Relaxed structures: LuNbO4

In LuNbO4, a fraction x of the Nb atoms was replaced by Ta. Every composition used one cell of 12 atoms with 2 of these sites, and the atoms and the lattice relaxed.

LuNbO4 (I41/a), relaxed in AM05 (VASP):
{"group": "I4_1/a", "origin": 2, "cell": {"a": 5.126, "c": 10.79}, "sites": [["Lu", "4b", 0, 0.25, 0.625], ["Nb", "4a", 0, 0.25, 0.125], ["O", "16f", 0.1824, 0.0022, 0.7842]]}

LuNbO4 (I41/a), relaxed in BLYP (SIESTA):
{"group": "I4_1/a", "origin": 2, "cell": {"a": 5.241, "c": 11.123}, "sites": [["Lu", "4b", 0, 0.25, 0.625], ["Nb", "4a", 0, 0.25, 0.125], ["O", "16f", 0.1769, 0.0055, 0.7865]]}

Lu2TaNbO8 (I-4), unstable to distortion according to a learned potential, relaxed in PBEsol (our DFT code):
{"group": "I-4", "cell": {"a": 5.115, "c": 10.729}, "sites": [["Lu", "2a", 0, 0, 0], ["Lu", "2c", 0, 0.5, 0.25], ["Nb", "2b", 0, 0, 0.5], ["O", "8g", 0.1858, 0.752, 0.8422], ["O", "8g", 0.1865, 0.2498, 0.4078], ["Ta", "2d", 0, 0.5, 0.75]]}

Lu2TaNbO8 (I-4), unstable to distortion according to a learned potential, relaxed in AM05 (VASP):
{"group": "I-4", "cell": {"a": 5.129, "c": 10.777}, "sites": [["Lu", "2a", 0, 0, 0], ["Lu", "2c", 0, 0.5, 0.25], ["Nb", "2b", 0, 0, 0.5], ["O", "8g", 0.184, 0.7528, 0.8417], ["O", "8g", 0.1846, 0.2497, 0.4084], ["Ta", "2d", 0, 0.5, 0.75]]}

Lu2TaNbO8 (I-4), unstable to distortion according to a learned potential, relaxed in BLYP (SIESTA):
{"group": "I-4", "cell": {"a": 5.241, "c": 11.118}, "sites": [["Lu", "2a", 0, 0, 0], ["Lu", "2c", 0, 0.5, 0.25], ["Nb", "2b", 0, 0, 0.5], ["O", "8g", 0.177, 0.7544, 0.839], ["O", "8g", 0.1773, 0.2548, 0.4111], ["Ta", "2d", 0, 0.5, 0.75]]}

LuTaO4 (I41/a), unstable to distortion according to a learned potential, relaxed in BLYP (SIESTA):
{"group": "I4_1/a", "origin": 2, "cell": {"a": 5.241, "c": 11.114}, "sites": [["Lu", "4b", 0, 0.25, 0.625], ["O", "16f", 0.1776, 0.0038, 0.7857], ["Ta", "4a", 0, 0.25, 0.125]]}
